Relaxed structures: P4/nmm BaHfN2(001) on Cmc21 Cs2Se3(010)

4 cells of BaHfN2(001) on 1 of Cs2Se3(010), with [010] along [100]; the film is strained by −0.9% and −3.5% in the plane and +2.9% along its normal. The learned potential PET-MAD placed the film on the substrate, for up to three pairs of terminations. DFT then relaxed up to 6 Å on each side of the interface, with the rest of the substrate held and the rest of the film rigid, and the same atoms of each slab alone.

The interface (24 Ba, 16 Cs, 24 Hf, 48 N and 24 Se atoms), relaxed in r2SCAN+rVV10:
136
Lattice="7.9551 0 0 0 8.1684 0 0 0 60.48" pbc="T T F"
Cs 7.951 8.022 6.618
Cs 3.972 2.495 6.698
Se 2.09 5.371 7.548
Se 5.864 5.358 7.556
Se 3.981 6.748 7.993
Se 7.949 2.671 8.895
Se 1.896 1.301 9.387
Se 6.048 1.302 9.383
Cs 0.003 6.379 10.299
Cs 3.975 4.153 10.503
Cs 3.978 0.026 12.224
Cs 0 2.303 12.469
Se 1.877 5.374 13.28
Se 6.078 5.374 13.28
Se 0 6.747 13.805
Se 3.978 2.663 14.67
Se 2.101 1.29 15.195
Se 5.854 1.29 15.195
Cs 3.978 6.387 16.006
Cs 0 4.11 16.252
Cs 0 0.026 17.967
Cs 3.978 2.303 18.212
Se 2.101 5.374 19.023
Se 5.854 5.374 19.023
Se 3.978 6.747 19.548
Se 0 2.663 20.413
Se 1.877 1.29 20.938
Se 6.078 1.29 20.938
Cs 0 6.387 21.749
Cs 3.978 4.11 21.995
Cs 3.973 0.156 23.975
Cs 7.951 2.159 24.047
Se 1.887 5.364 24.688
Se 6.055 5.366 24.688
Se 7.949 6.716 25.297
Se 3.962 2.266 26.899
Se 1.959 0.955 27.175
Se 5.967 0.961 27.179
Cs 3.966 6.027 27.427
Cs 7.944 4.067 27.475
Ba 2.05 2.726 30.271
Ba 5.875 2.727 30.272
Ba 1.926 7.049 30.374
Ba 5.993 7.049 30.376
N 7.934 4.902 30.633
N 3.956 4.949 30.654
N 3.958 0.798 30.801
N 7.936 0.851 30.791
Hf 3.958 4.913 32.644
Hf 7.936 4.892 32.63
Hf 3.958 0.819 32.765
Hf 7.936 0.842 32.754
N 3.958 2.88 33.383
N 7.935 2.883 33.426
N 3.958 6.936 33.421
N 7.935 6.936 33.355
N 1.966 4.91 33.468
N 5.949 4.91 33.468
N 1.968 0.824 33.571
N 5.948 0.824 33.571
Hf 1.972 2.886 34.196
Hf 5.944 2.886 34.196
Hf 1.963 6.933 34.195
Hf 5.953 6.933 34.195
N 1.969 2.867 36.187
N 5.946 2.867 36.187
N 1.969 6.951 36.187
N 5.946 6.951 36.187
Ba 3.958 0.824 36.455
Ba 7.936 0.824 36.455
Ba 3.958 4.909 36.455
Ba 7.936 4.909 36.455
Ba 1.969 2.867 39.023
Ba 5.947 2.867 39.023
Ba 1.969 6.951 39.023
Ba 5.947 6.951 39.023
N 3.958 0.825 39.291
N 7.936 0.825 39.291
N 3.958 4.909 39.291
N 7.936 4.909 39.291
Hf 3.958 0.824 41.283
Hf 7.936 0.824 41.283
Hf 3.958 4.909 41.283
Hf 7.936 4.909 41.283
N 3.959 2.867 41.978
N 7.936 2.867 41.978
N 3.959 6.951 41.978
N 7.936 6.951 41.978
N 1.97 0.824 42.094
N 5.947 0.824 42.094
N 1.97 4.908 42.094
N 5.947 4.908 42.094
Hf 1.97 2.866 42.79
Hf 5.947 2.866 42.79
Hf 1.97 6.95 42.79
Hf 5.947 6.95 42.79
N 1.969 2.867 44.782
N 5.946 2.867 44.782
N 1.969 6.951 44.782
N 5.946 6.951 44.782
Ba 3.958 0.824 45.049
Ba 7.936 0.824 45.049
Ba 3.958 4.909 45.049
Ba 7.936 4.909 45.049
Ba 1.969 2.867 47.618
Ba 5.947 2.867 47.618
Ba 1.969 6.951 47.618
Ba 5.947 6.951 47.618
N 3.958 0.825 47.886
N 7.936 0.825 47.886
N 3.958 4.909 47.886
N 7.936 4.909 47.886
Hf 3.96 0.824 49.876
Hf 7.938 0.824 49.876
Hf 3.96 4.908 49.876
Hf 7.938 4.908 49.876
N 3.96 2.865 50.556
N 7.938 2.865 50.556
N 3.96 6.949 50.556
N 7.938 6.949 50.556
N 1.971 0.822 50.688
N 5.949 0.822 50.688
N 1.971 4.906 50.688
N 5.949 4.906 50.688
Hf 1.969 2.864 51.386
Hf 5.947 2.864 51.386
Hf 1.969 6.948 51.386
Hf 5.947 6.948 51.386
N 1.963 2.859 53.364
N 5.94 2.859 53.364
N 1.963 6.944 53.364
N 5.94 6.944 53.364
Ba 3.962 0.819 53.792
Ba 7.939 0.819 53.792
Ba 3.962 4.904 53.792
Ba 7.939 4.904 53.792

The strained slab of P4/nmm BaHfN2(001) alone (24 Ba, 24 Hf and 48 N atoms), relaxed in r2SCAN+rVV10:
96
Lattice="7.9551 0 0 0 8.1684 0 0 0 38.4" pbc="T T F"
Ba 1.964 2.872 7.542
Ba 5.943 2.874 7.542
Ba 1.965 6.957 7.542
Ba 5.941 6.956 7.542
N 3.954 0.832 7.886
N 7.934 0.833 7.886
N 3.956 4.917 7.886
N 7.932 4.916 7.886
Hf 3.954 0.832 9.864
Hf 7.932 0.832 9.864
Hf 3.955 4.916 9.864
Hf 7.932 4.916 9.864
N 3.954 2.874 10.555
N 7.932 2.874 10.556
N 3.954 6.958 10.555
N 7.932 6.958 10.555
N 1.966 0.832 10.68
N 5.943 0.832 10.68
N 1.966 4.916 10.68
N 5.943 4.916 10.68
Hf 1.966 2.874 11.366
Hf 5.943 2.874 11.366
Hf 1.965 6.958 11.366
Hf 5.943 6.958 11.366
N 1.965 2.875 13.352
N 5.942 2.875 13.352
N 1.965 6.959 13.352
N 5.942 6.959 13.352
Ba 3.954 0.832 13.62
Ba 7.932 0.832 13.62
Ba 3.954 4.917 13.62
Ba 7.932 4.917 13.62
Ba 1.965 2.874 16.189
Ba 5.943 2.874 16.189
Ba 1.965 6.959 16.189
Ba 5.943 6.959 16.189
N 3.954 0.832 16.456
N 7.932 0.832 16.456
N 3.954 4.917 16.456
N 7.932 4.917 16.456
Hf 3.954 0.832 18.448
Hf 7.932 0.832 18.448
Hf 3.954 4.917 18.448
Hf 7.932 4.917 18.448
N 3.955 2.874 19.143
N 7.932 2.874 19.143
N 3.955 6.959 19.143
N 7.932 6.959 19.143
N 1.966 0.832 19.26
N 5.943 0.832 19.26
N 1.966 4.916 19.26
N 5.943 4.916 19.26
Hf 1.966 2.874 19.955
Hf 5.943 2.874 19.955
Hf 1.966 6.958 19.955
Hf 5.943 6.958 19.955
N 1.965 2.875 21.947
N 5.942 2.875 21.947
N 1.965 6.959 21.947
N 5.942 6.959 21.947
Ba 3.954 0.832 22.215
Ba 7.932 0.832 22.215
Ba 3.954 4.917 22.215
Ba 7.932 4.917 22.215
Ba 1.965 2.874 24.784
Ba 5.943 2.874 24.784
Ba 1.965 6.959 24.784
Ba 5.943 6.959 24.784
N 3.954 0.832 25.051
N 7.932 0.832 25.051
N 3.954 4.917 25.051
N 7.932 4.917 25.051
Hf 3.956 0.831 27.041
Hf 7.934 0.831 27.041
Hf 3.956 4.916 27.041
Hf 7.934 4.916 27.041
N 3.956 2.873 27.721
N 7.934 2.873 27.721
N 3.956 6.957 27.721
N 7.934 6.957 27.721
N 1.967 0.83 27.853
N 5.945 0.83 27.853
N 1.967 4.914 27.853
N 5.945 4.914 27.853
Hf 1.965 2.871 28.551
Hf 5.943 2.871 28.551
Hf 1.965 6.956 28.551
Hf 5.943 6.956 28.551
N 1.959 2.867 30.529
N 5.936 2.867 30.529
N 1.959 6.951 30.529
N 5.936 6.951 30.529
Ba 3.958 0.827 30.958
Ba 7.935 0.827 30.958
Ba 3.958 4.911 30.958
Ba 7.935 4.911 30.958
